Relaxed structures from a DFT study of these cases:
- a Si dangling bond (backed by three C) with added F near the interface of SiO2 on the polar faces of 4H-SiC (model 2)
- a Si dangling bond (backed by three C) near the interface of SiO2 on the polar faces of 4H-SiC (model 2)

They can include metastable forms and reference structures, such as a clean host or a free molecule. Learned potentials proposed many of the starting structures, and made any amorphous part.

A periodic cell (C91FH8O62Si119, charge +1), relaxed in r2SCAN:
281
Lattice="11.0972 0 0 -0.4268 11.089 0 -0.5752 0.4311 25.8088" pbc="T T T"
C 1.587 0.63 0.638
C 9.681 1.321 0.64
C 3.693 2.859 0.655
C 8.82 4.26 0.709
C 5.827 5.063 0.668
C 2.792 5.79 0.675
C -0.19 6.504 0.737
C 7.961 7.25 0.742
C 4.971 7.995 0.705
C 1.957 8.742 0.721
C 10.086 9.476 0.736
C 7.072 10.181 0.661
C 4.125 10.988 0.656
C 6.689 2.062 0.75
C 0.694 3.559 0.769
Si 3.686 9.232 1.241
Si 6.254 0.355 1.334
Si 3.265 1.133 1.303
Si 0.281 1.825 1.316
Si 8.397 2.545 1.324
Si 5.401 3.309 1.286
Si 2.4 4.053 1.314
Si 7.552 5.522 1.315
Si 4.516 6.284 1.277
Si 1.522 7.021 1.315
Si 9.656 7.756 1.342
Si 6.672 8.463 1.324
Si 0.694 10.002 1.27
Si 8.806 10.702 1.273
Si 10.508 4.781 1.374
C 6.248 0.354 3.227
C 3.265 1.108 3.208
C 0.269 1.832 3.219
C 8.391 2.567 3.225
C 5.398 3.326 3.199
C 2.399 4.023 3.19
C 7.533 5.525 3.221
C 4.537 6.269 3.178
C 1.546 7.018 3.198
C 9.665 7.754 3.239
C 6.69 8.49 3.217
C 3.69 9.254 3.156
C 0.673 10.013 3.162
C 8.788 10.71 3.193
C 10.515 4.794 3.259
Si 2.821 5.735 3.745
Si 1.945 8.791 3.726
Si 1.552 0.615 3.843
Si 9.662 1.337 3.846
Si 6.677 2.088 3.842
Si 3.694 2.827 3.844
Si 5.821 5.042 3.833
Si 4.983 8.01 3.758
Si 10.083 9.49 3.829
Si 7.101 10.217 3.846
Si 4.112 10.963 3.833
Si 0.697 3.553 3.858
Si 8.807 4.292 3.863
Si -0.15 6.526 3.86
Si 7.962 7.251 3.852
C 2.833 5.726 5.604
C 1.952 8.794 5.589
C 1.556 0.61 5.748
C 9.669 1.347 5.742
C 6.671 2.095 5.739
C 5.817 5.041 5.737
C 7.959 7.255 5.744
C 4.973 8.004 5.687
C 10.097 9.489 5.731
C 7.102 10.22 5.737
C 4.109 10.965 5.737
C 3.688 2.83 5.75
C 0.707 3.562 5.759
C 8.81 4.298 5.755
C -0.133 6.527 5.759
Si 3.237 7.504 5.836
Si 10.943 0.119 6.387
Si 7.958 0.87 6.366
Si 4.969 1.601 6.387
Si 1.984 2.331 6.396
Si 10.093 3.07 6.394
Si 7.101 3.815 6.391
Si 4.11 4.561 6.373
Si 1.145 5.285 6.382
Si 9.254 6.02 6.379
Si 6.248 6.755 6.358
Si 0.285 8.263 6.365
Si 8.392 8.989 6.361
Si 5.386 9.737 6.353
Si 2.406 10.461 6.366
F 2.698 7.349 7.384
C 8.396 8.988 8.25
C 5.389 9.723 8.248
C 7.96 0.885 8.255
C 4.968 1.598 8.296
C 1.982 2.33 8.304
C 10.096 3.076 8.3
C 7.096 3.824 8.3
C 4.098 4.574 8.307
C 1.164 5.294 8.321
C 9.271 6.014 8.267
C 6.248 6.765 8.255
C 0.304 8.261 8.301
C 2.404 10.446 8.296
C -0.584 11.208 8.293
Si 7.992 7.244 8.847
C 3.249 7.505 8.824
Si 7.117 10.249 8.838
Si 1.541 0.611 8.937
Si 9.661 1.355 8.929
Si 6.679 2.097 8.931
Si 3.686 2.826 8.941
Si 0.703 3.562 8.949
Si 8.813 4.304 8.934
Si 5.813 5.05 8.94
Si -0.131 6.527 8.939
Si 5.022 8.01 8.912
Si 10.09 9.482 8.922
Si 4.116 10.955 8.917
Si 2.824 5.692 9.134
Si 1.921 8.817 9.108
C 7.979 7.232 10.696
C 7.1 10.248 10.684
C 1.533 0.615 10.839
C 9.651 1.347 10.832
C 6.679 2.09 10.835
C 3.682 2.828 10.841
C 8.801 4.305 10.835
C -0.144 6.531 10.848
C 4.912 7.97 10.763
C 10.079 9.475 10.823
C 4.116 10.947 10.811
C 0.694 3.567 10.851
C 5.802 5.047 10.85
C 1.948 8.78 10.947
C 2.814 5.752 10.988
Si 6.679 8.49 11.156
Si 6.266 0.346 11.43
Si 7.52 5.559 11.443
Si 9.636 7.744 11.45
Si 8.776 10.698 11.426
Si 3.255 1.093 11.453
Si 0.249 1.853 11.495
Si 8.384 2.578 11.501
Si 5.393 3.306 11.497
Si 10.505 4.803 11.481
Si 3.701 9.228 11.485
Si 0.668 9.996 11.524
Si 2.39 4.028 11.555
Si 4.538 6.273 11.55
Si 1.539 7.042 11.57
C 6.659 8.475 12.877
C 6.291 0.314 13.34
C 3.261 1.079 13.336
C 7.5 5.591 13.341
C 8.755 10.659 13.321
C 0.23 1.861 13.42
C 8.393 2.578 13.442
C 5.397 3.285 13.417
C 2.396 4.047 13.438
C 10.493 4.817 13.37
C 9.602 7.741 13.382
C 3.751 9.212 13.379
C 0.681 9.982 13.406
C 4.544 6.294 13.522
C 1.544 7.084 13.476
Si 7.775 7.423 13.888
Si 5.201 8.066 13.933
Si 10.055 9.454 13.922
Si 7.04 9.976 13.868
Si 4.158 10.952 13.898
Si 1.533 0.63 13.974
Si 9.634 1.258 14.033
Si 6.695 2.023 14.023
Si 3.671 2.787 14.002
Si 0.662 3.598 14.048
Si 8.777 4.365 13.989
Si 5.84 5.028 14.007
Si -0.194 6.543 14.014
Si 2.789 5.8 14.104
Si 2.037 8.841 14.086
C 6.685 8.506 15.194
H 1.516 0.666 15.44
O 9.937 9.409 15.547
O 4.253 10.911 15.524
O 3.61 2.67 15.62
O 8.635 4.519 15.626
O 6.026 5.01 15.637
O -0.08 6.404 15.648
O 9.699 0.899 15.659
O 6.755 1.89 15.652
O 0.656 3.861 15.688
O 2.482 5.74 15.739
O 2.224 9.248 15.713
Si 0.983 5.351 16.318
H 6.709 8.522 16.279
Si 9.577 10.621 16.529
Si 7.346 4.818 16.572
Si 3.177 10.291 16.566
Si 3.572 2.06 17.106
O 2.929 0.548 17.211
Si 6.596 2.127 17.248
O 7.558 6.096 17.51
O 8.319 10.2 17.476
O -0.25 10.809 17.499
O 7.095 3.613 17.592
O 5.066 1.955 17.687
O 4.043 9.558 17.7
O 0.812 5.465 17.91
O 2.76 3.125 18.017
O 7.49 1.203 18.184
O 5.792 7.717 18.448
Si 7.924 11.093 18.781
O 0.734 1.846 18.863
Si 6.916 6.649 18.883
Si 4.494 8.566 18.87
Si 0.172 0.381 18.967
O 3.281 7.543 19.088
Si 1.917 2.789 19.36
O 9.733 0.461 19.482
Si 0.536 5.402 19.509
O 8.102 7.466 19.585
O 6.343 5.49 19.888
O 10.103 5.773 19.912
O -0.497 8.364 19.927
O 7.071 10.374 19.933
O 1.085 3.988 20.029
O 0.687 10.66 20.006
O 5.306 0.782 20.349
O 3.78 5.23 20.291
Si 9.501 7.232 20.318
O 4.774 9.312 20.284
O 2.925 2.101 20.409
O 1.414 6.439 20.378
Si 2.997 6.636 20.381
Si 5.696 10.548 20.761
Si 5.235 4.828 20.877
Si 0.209 9.441 20.925
Si 4.359 1.85 21.095
O 5.237 3.219 21.054
O 3.507 7.374 21.722
O 1.421 8.87 21.805
O 9.167 7.472 21.892
O 10.16 9.912 21.977
O 5.398 5.419 22.385
O 6.02 10.62 22.351
O 3.998 1.205 22.543
Si 2.714 8.418 22.645
Si 9.359 8.794 22.812
O 3.559 9.716 23.102
O 8.025 9.43 23.422
Si 6.997 10.659 23.632
Si 3.105 11.184 23.607
O 8.127 1.023 23.762
Si 5.518 4.691 23.813
O 1.489 11.062 23.846
O 7.027 4.167 23.945
O 4.59 3.363 24.005
O 2.712 4.934 24.023
O 2.425 7.636 24.028
O -0.429 1.137 24.063
O 1.886 2.502 24.087
O 10.244 8.309 24.081
O 9.38 3.381 24.193
O 0.44 6.005 24.203
O 8.947 6.015 24.188
Si 1.09 1.165 24.585
Si 9.284 1.808 24.577
Si 3.078 3.46 24.612
Si 1.986 6.216 24.646
Si 8.392 4.579 24.671
Si 10.251 6.825 24.715
O 4.153 0.581 25.03
O 5.242 5.762 25.022
O 6.231 10.393 25.037
H 4.447 8.419 25.419
H 1.346 9.16 25.436
H 6.112 2.434 25.466
H 0.094 4.006 25.484
H 7.371 7.698 25.453
H 9.505 9.858 25.453

A periodic cell (C91FH8O62Si119, charge +1), relaxed in r2SCAN:
281
Lattice="11.0972 0 0 -0.4268 11.089 0 -0.5752 0.4311 25.8088" pbc="T T T"
C 9.695 1.302 0.643
C 1.604 0.6 0.659
C 3.707 2.849 0.678
C 8.839 4.245 0.718
C 5.842 5.054 0.684
C 2.812 5.784 0.704
C 4.983 7.984 0.739
C 7.087 10.162 0.672
C 4.137 10.968 0.68
C 6.704 2.047 0.755
C 0.72 3.544 0.792
C -0.167 6.492 0.765
C 7.979 7.241 0.767
C 1.977 8.719 0.763
C 10.115 9.457 0.774
Si 6.269 0.339 1.342
Si 3.28 1.118 1.318
Si 0.299 1.801 1.315
Si 8.413 2.529 1.328
Si 5.419 3.296 1.295
Si 2.425 4.053 1.35
Si 7.57 5.51 1.324
Si 4.535 6.274 1.312
Si 3.697 9.212 1.294
Si 0.725 9.971 1.324
Si 8.822 10.682 1.282
Si 10.526 4.765 1.386
Si 1.544 7.005 1.366
Si 9.676 7.737 1.373
Si 6.681 8.447 1.356
C 6.26 0.338 3.234
C 3.279 1.093 3.217
C 0.285 1.795 3.208
C 8.407 2.552 3.229
C 5.418 3.312 3.203
C 2.429 4.038 3.233
C 7.556 5.512 3.228
C 4.563 6.259 3.208
C 6.69 8.471 3.248
C 3.698 9.229 3.213
C 0.713 9.963 3.228
C 8.802 10.689 3.2
C 10.536 4.771 3.27
C 1.569 6.995 3.257
C 9.686 7.73 3.273
Si 1.57 0.585 3.85
Si 9.675 1.318 3.841
Si 6.692 2.072 3.842
Si 3.714 2.813 3.846
Si 0.718 3.513 3.829
Si 5.846 5.029 3.836
Si 2.871 5.764 3.831
Si 4.974 7.987 3.841
Si 10.099 9.471 3.848
Si 4.123 10.944 3.848
Si 8.825 4.278 3.865
Si -0.128 6.498 3.894
Si 7.972 7.24 3.866
Si 1.988 8.732 3.855
Si 7.109 10.199 3.853
C 1.565 0.579 5.748
C 9.674 1.335 5.737
C 6.684 2.083 5.738
C 3.712 2.803 5.746
C 0.722 3.487 5.705
C 5.855 5.025 5.73
C 2.895 5.748 5.704
C 4.964 7.982 5.735
C 10.092 9.475 5.742
C 7.103 10.214 5.741
C 4.114 10.946 5.741
C 8.831 4.29 5.763
C -0.097 6.475 5.822
C 7.975 7.245 5.757
C 1.976 8.722 5.76
Si 1.227 5.172 6.266
Si 10.945 0.114 6.381
Si 7.963 0.859 6.362
Si 4.987 1.575 6.381
Si 2.009 2.287 6.372
Si 10.109 3.056 6.377
Si 7.125 3.8 6.386
Si 4.169 4.522 6.366
Si 9.261 6.013 6.39
Si 6.251 6.751 6.359
Si 3.251 7.476 6.359
Si 0.261 8.251 6.407
Si 8.383 8.988 6.363
Si 5.388 9.712 6.357
Si 2.413 10.443 6.385
C 1.503 4.896 8.141
C 3.196 7.452 8.25
C 5.365 9.713 8.248
C -0.177 0.189 8.287
C 7.955 0.888 8.251
C 4.987 1.573 8.287
C 2.021 2.282 8.282
C 10.103 3.099 8.289
C 7.141 3.81 8.294
C 4.236 4.489 8.275
C 9.182 6.051 8.284
C 6.206 6.76 8.253
C 0.17 8.41 8.319
C 8.351 9.016 8.254
C 2.397 10.443 8.288
F 0.796 6.178 8.523
Si 7.885 7.285 8.847
Si 4.9 7.983 8.844
Si 7.072 10.26 8.836
Si 1.549 0.586 8.925
Si 9.638 1.388 8.924
Si 6.684 2.094 8.924
Si 3.724 2.797 8.924
Si 8.819 4.313 8.942
Si 5.875 5.03 8.929
Si 3.02 5.695 8.931
Si 1.942 8.735 8.924
Si 10.013 9.606 8.926
Si 4.107 10.943 8.905
Si 0.715 3.435 8.958
Si 10.554 6.902 9.122
C 7.947 7.263 10.7
C 4.893 7.982 10.699
C 7.078 10.271 10.683
C 1.52 0.626 10.819
C 9.634 1.375 10.828
C 6.668 2.103 10.829
C 3.679 2.834 10.817
C 0.679 3.588 10.832
C 8.783 4.323 10.833
C 5.8 5.056 10.835
C 2.808 5.788 10.825
C 1.953 8.756 10.807
C 10.038 9.514 10.826
C 4.1 10.958 10.794
C -0.232 6.594 10.903
Si 6.629 8.515 11.135
Si 6.243 0.361 11.42
Si 3.243 1.102 11.432
Si 7.5 5.582 11.443
Si 3.68 9.226 11.422
Si 8.745 10.734 11.434
Si 0.235 1.862 11.488
Si 8.366 2.596 11.502
Si 5.385 3.32 11.484
Si 2.396 4.065 11.476
Si 10.473 4.822 11.47
Si 4.52 6.298 11.485
Si 1.533 7.062 11.484
Si 9.562 7.809 11.517
Si 0.67 9.986 11.453
C 6.638 8.496 12.86
C 6.27 0.331 13.327
C 3.246 1.096 13.312
C 7.484 5.614 13.336
C 3.726 9.225 13.324
C 0.676 9.98 13.344
C 8.733 10.686 13.329
C 0.22 1.877 13.404
C 8.377 2.599 13.439
C 5.384 3.3 13.405
C 2.39 4.078 13.373
C 10.475 4.834 13.354
C 1.531 7.092 13.404
C 9.565 7.773 13.416
C 4.524 6.31 13.466
Si 1.522 0.63 13.935
Si 7.736 7.447 13.895
Si 5.169 8.083 13.893
Si 10.048 9.488 13.915
Si 7.011 9.994 13.861
Si 4.136 10.96 13.867
Si 9.622 1.286 14.034
Si 6.678 2.037 14.014
Si 3.653 2.806 13.972
Si 0.661 3.621 14.011
Si 8.757 4.385 13.986
Si 5.817 5.049 13.983
Si 2.779 5.82 14.049
Si -0.203 6.563 13.985
Si 2.024 8.845 14.036
C 6.637 8.523 15.182
H 1.49 0.632 15.401
O 9.971 9.466 15.54
O 4.232 10.898 15.492
O 6.748 1.894 15.64
O 3.574 2.682 15.592
O 8.607 4.538 15.622
O 5.998 5.047 15.615
O -0.067 6.429 15.616
O 9.705 0.944 15.66
O 0.67 3.884 15.651
O 2.486 5.766 15.687
O 2.207 9.237 15.667
Si 0.995 5.374 16.284
H 6.647 8.537 16.266
Si 3.154 10.279 16.532
Si 9.585 10.665 16.53
Si 7.31 4.839 16.562
Si 3.548 2.049 17.074
O 2.901 0.539 17.167
Si 6.575 2.131 17.236
O 7.535 6.106 17.511
O 8.316 10.234 17.457
O -0.254 10.84 17.515
O 7.034 3.632 17.572
O 5.043 1.923 17.651
O 4.01 9.548 17.675
O 0.827 5.482 17.877
O 2.749 3.107 18.002
O 7.488 1.234 18.18
O 5.81 7.761 18.445
Si 7.912 11.111 18.772
O 0.727 1.853 18.906
Si 6.909 6.668 18.887
Si 4.489 8.579 18.856
Si 0.16 0.39 18.994
O 3.309 7.521 19.073
Si 1.925 2.795 19.363
O 9.717 0.468 19.491
Si 0.547 5.42 19.478
O 8.105 7.466 19.591
O 6.321 5.517 19.895
O 10.111 5.779 19.879
O -0.5 8.371 19.932
O 7.051 10.377 19.909
O 1.105 4.015 20.006
O 0.674 10.663 20.029
O 3.768 5.221 20.312
O 1.415 6.463 20.349
Si 9.508 7.229 20.317
O 4.746 9.337 20.268
O 5.315 0.801 20.363
O 2.937 2.121 20.418
Si 3 6.637 20.376
Si 5.69 10.554 20.76
Si 5.23 4.839 20.895
Si 0.203 9.437 20.943
Si 4.365 1.861 21.114
O 5.246 3.23 21.074
O 3.506 7.38 21.714
O 1.413 8.861 21.823
O 9.187 7.447 21.897
O 10.15 9.898 21.994
O 6.031 10.605 22.347
O 5.396 5.426 22.404
O 4.002 1.203 22.557
Si 2.716 8.413 22.653
Si 9.359 8.769 22.825
O 3.566 9.711 23.093
O 8.015 9.391 23.425
Si 7.002 10.633 23.637
Si 3.114 11.172 23.618
O 8.146 0.993 23.764
Si 5.524 4.693 23.83
O 1.498 11.044 23.854
O 4.599 3.36 24.025
O 7.036 4.174 23.952
O 2.718 4.924 24.049
O 2.449 7.627 24.039
O -0.413 1.124 24.077
O 1.902 2.482 24.116
O 10.247 8.299 24.098
O 9.384 3.362 24.198
O 0.46 6.006 24.228
O 8.971 6.004 24.208
Si 1.104 1.141 24.606
Si 9.295 1.788 24.582
Si 3.087 3.451 24.637
Si 8.407 4.567 24.68
Si 2.005 6.214 24.674
Si 10.269 6.819 24.742
O 4.162 0.545 25.049
O 5.248 5.761 25.04
O 6.242 10.373 25.047
H 6.126 2.418 25.471
H 0.135 4.001 25.506
H 7.393 7.705 25.478
H 4.446 8.418 25.452
H 1.368 9.135 25.478
H 9.561 9.834 25.492

A periodic cell (C91FH8O62Si119, net moment 1 μB), relaxed in r2SCAN:
281
Lattice="11.0972 0 0 -0.4268 11.089 0 -0.5752 0.4311 25.8088" pbc="T T T"
C 1.587 0.629 0.643
C 9.68 1.319 0.643
C 3.693 2.86 0.66
C 8.817 4.259 0.71
C 5.825 5.064 0.668
C 2.79 5.791 0.68
C -0.195 6.503 0.735
C 7.957 7.251 0.745
C 4.968 7.995 0.708
C 1.954 8.742 0.724
C 10.086 9.475 0.739
C 7.07 10.179 0.668
C 4.124 10.989 0.656
C 6.687 2.062 0.753
C 0.694 3.559 0.773
Si 3.684 9.234 1.25
Si 6.251 0.353 1.342
Si 3.265 1.133 1.312
Si 0.282 1.825 1.324
Si 8.394 2.543 1.33
Si 5.4 3.31 1.296
Si 2.399 4.056 1.33
Si 7.548 5.523 1.323
Si 4.518 6.283 1.288
Si 1.517 7.022 1.325
Si 9.652 7.755 1.349
Si 6.666 8.46 1.34
Si 0.695 9.998 1.286
Si 8.804 10.698 1.283
Si 10.507 4.78 1.38
C 6.248 0.354 3.231
C 3.263 1.112 3.212
C 0.268 1.832 3.223
C 8.39 2.566 3.228
C 5.398 3.322 3.204
C 2.401 4.034 3.197
C 7.534 5.524 3.225
C 4.548 6.254 3.173
C 1.53 7.014 3.196
C 9.66 7.754 3.243
C 6.676 8.485 3.222
C 3.69 9.269 3.15
C 0.678 10.006 3.17
C 8.786 10.709 3.197
C 10.513 4.793 3.262
Si 1.552 0.61 3.847
Si 9.661 1.335 3.849
Si 6.676 2.085 3.847
Si 3.689 2.832 3.85
Si 5.819 5.042 3.836
Si 2.829 5.765 3.775
Si 4.943 7.998 3.797
Si 1.965 8.771 3.756
Si 10.087 9.489 3.833
Si 7.094 10.208 3.85
Si 4.109 10.961 3.836
Si 0.702 3.557 3.862
Si 8.807 4.292 3.867
Si -0.152 6.527 3.864
Si 7.953 7.256 3.856
C 2.825 5.694 5.629
C 1.924 8.819 5.615
C 9.666 1.347 5.745
C 6.67 2.095 5.744
C 5.815 5.043 5.743
C 7.964 7.252 5.748
Si 3.242 7.508 5.697
C 5.009 8.012 5.709
C 10.088 9.49 5.735
C 7.101 10.225 5.741
C 4.107 10.958 5.742
C 1.553 0.618 5.752
C 3.691 2.823 5.755
C 0.7 3.562 5.762
C 8.808 4.298 5.759
C -0.131 6.528 5.764
Si 10.943 0.118 6.383
Si 7.957 0.868 6.364
Si 4.966 1.593 6.384
Si 1.982 2.335 6.392
Si 10.092 3.07 6.391
Si 7.096 3.818 6.39
Si 4.102 4.56 6.377
Si 1.153 5.284 6.384
Si 9.257 6.022 6.377
Si 6.247 6.766 6.364
Si 0.287 8.271 6.367
Si 8.387 8.988 6.359
Si 5.389 9.725 6.358
Si 2.396 10.459 6.37
F 2.745 7.366 7.346
C 7.959 0.884 8.257
C 4.968 1.597 8.299
C 1.981 2.332 8.305
C 10.095 3.075 8.302
C 7.096 3.823 8.303
C 4.1 4.57 8.313
C 1.157 5.293 8.324
C 9.269 6.014 8.27
C 6.247 6.762 8.265
C 0.297 8.259 8.304
C 8.392 8.988 8.253
C 5.387 9.724 8.256
C 2.402 10.45 8.302
C -0.585 11.208 8.295
Si 7.987 7.243 8.846
C 3.234 7.501 8.766
Si 7.112 10.246 8.836
Si 1.542 0.611 8.933
Si 9.661 1.354 8.925
Si 6.678 2.096 8.927
Si 3.686 2.827 8.937
Si 0.703 3.564 8.944
Si 8.812 4.304 8.93
Si 5.812 5.051 8.938
Si -0.133 6.527 8.936
Si 5.006 8.005 8.907
Si 10.088 9.48 8.917
Si 4.115 10.953 8.916
Si 2.822 5.701 9.113
Si 1.923 8.809 9.088
C 7.981 7.233 10.699
C 7.103 10.248 10.688
C 1.534 0.616 10.84
C 9.653 1.347 10.833
C 6.68 2.09 10.837
C 3.683 2.828 10.843
C 8.802 4.305 10.837
C 4.921 7.973 10.762
C 10.08 9.476 10.824
C 4.117 10.949 10.815
C 0.695 3.568 10.851
C 5.805 5.046 10.854
C -0.144 6.531 10.851
C 1.953 8.777 10.937
C 2.817 5.757 10.977
Si 6.679 8.49 11.155
Si 6.268 0.346 11.427
Si 3.256 1.093 11.45
Si 7.521 5.56 11.441
Si 9.638 7.744 11.447
Si 8.778 10.698 11.424
Si 0.251 1.853 11.491
Si 8.386 2.578 11.498
Si 5.394 3.307 11.493
Si 2.394 4.033 11.545
Si 10.507 4.803 11.478
Si 4.54 6.278 11.54
Si 3.705 9.226 11.476
Si 0.673 9.993 11.514
Si 1.542 7.043 11.559
C 6.666 8.477 12.879
C 6.294 0.314 13.341
C 3.263 1.08 13.336
C 7.503 5.592 13.343
C 8.759 10.661 13.323
C 0.233 1.862 13.42
C 8.395 2.578 13.444
C 5.399 3.285 13.418
C 2.399 4.05 13.434
C 10.495 4.818 13.371
C 9.605 7.742 13.383
C 3.754 9.212 13.376
C 0.685 9.981 13.401
C 4.547 6.296 13.519
C 1.547 7.085 13.472
Si 7.778 7.425 13.888
Si 5.205 8.067 13.928
Si 10.059 9.455 13.918
Si 7.043 9.977 13.868
Si 4.16 10.952 13.892
Si 1.535 0.629 13.969
Si 9.638 1.26 14.031
Si 6.697 2.023 14.019
Si 3.672 2.788 13.996
Si 0.666 3.599 14.042
Si 8.78 4.365 13.987
Si 5.841 5.029 14.002
Si -0.19 6.544 14.009
Si 2.794 5.802 14.096
Si 2.041 8.84 14.079
C 6.686 8.507 15.196
H 1.516 0.662 15.435
O 9.944 9.413 15.546
O 4.254 10.913 15.522
O 3.61 2.671 15.618
O 8.636 4.517 15.627
O 6.024 5.009 15.635
O -0.075 6.406 15.646
O 9.702 0.903 15.661
O 6.757 1.891 15.652
O 0.661 3.862 15.686
O 2.487 5.743 15.736
O 2.226 9.246 15.711
Si 0.988 5.353 16.31
H 6.707 8.522 16.281
Si 9.58 10.624 16.526
Si 7.345 4.818 16.567
Si 3.178 10.29 16.559
Si 3.572 2.058 17.1
O 2.931 0.546 17.212
Si 6.595 2.129 17.245
O 7.556 6.095 17.509
O 8.321 10.203 17.475
O -0.251 10.807 17.504
O 7.093 3.615 17.591
O 5.066 1.955 17.685
O 4.046 9.559 17.696
O 0.819 5.468 17.905
O 2.759 3.122 18.012
O 7.491 1.207 18.183
O 5.79 7.715 18.451
Si 7.923 11.095 18.778
O 0.734 1.844 18.864
Si 6.917 6.647 18.881
Si 4.494 8.569 18.869
Si 0.17 0.379 18.97
O 3.278 7.549 19.088
Si 1.918 2.788 19.356
O 9.731 0.465 19.482
Si 0.54 5.404 19.503
O 8.106 7.466 19.577
O 6.347 5.49 19.889
O 10.106 5.774 19.903
O -0.495 8.364 19.925
O 7.069 10.375 19.93
O 1.087 3.989 20.022
O 0.682 10.66 20.012
O 5.308 0.785 20.346
O 3.784 5.237 20.287
Si 9.503 7.231 20.314
O 4.774 9.316 20.281
O 2.926 2.102 20.404
O 1.416 6.438 20.376
Si 2.998 6.641 20.382
Si 5.696 10.552 20.764
Si 5.236 4.83 20.88
Si 0.206 9.438 20.93
O 5.236 3.22 21.046
Si 4.359 1.85 21.095
O 3.508 7.381 21.719
O 1.418 8.864 21.805
O 9.164 7.467 21.885
O 10.152 9.906 21.976
O 6.021 10.625 22.35
O 5.398 5.417 22.385
O 3.996 1.202 22.537
Si 2.712 8.418 22.651
Si 9.352 8.787 22.813
O 3.554 9.72 23.095
O 8.012 9.42 23.409
Si 6.996 10.658 23.637
Si 3.102 11.187 23.61
O 8.138 1.017 23.756
Si 5.519 4.687 23.816
O 1.486 11.064 23.842
O 7.029 4.162 23.934
O 4.585 3.362 23.998
O 2.709 4.934 24.026
O 2.427 7.631 24.027
O -0.426 1.14 24.064
O 1.89 2.5 24.089
O 10.238 8.303 24.076
O 9.377 3.376 24.193
O 0.44 6.01 24.201
O 8.948 6.008 24.181
Si 1.092 1.166 24.596
Si 9.287 1.805 24.586
Si 3.077 3.462 24.622
Si 8.39 4.575 24.675
Si 1.984 6.215 24.659
Si 10.248 6.82 24.721
O 4.153 0.586 25.026
O 5.249 5.758 25.019
O 6.233 10.396 25.038
H 4.446 8.417 25.423
H 1.341 9.16 25.439
H 6.11 2.432 25.47
H 0.097 4.006 25.488
H 7.365 7.699 25.457
H 9.507 9.859 25.457
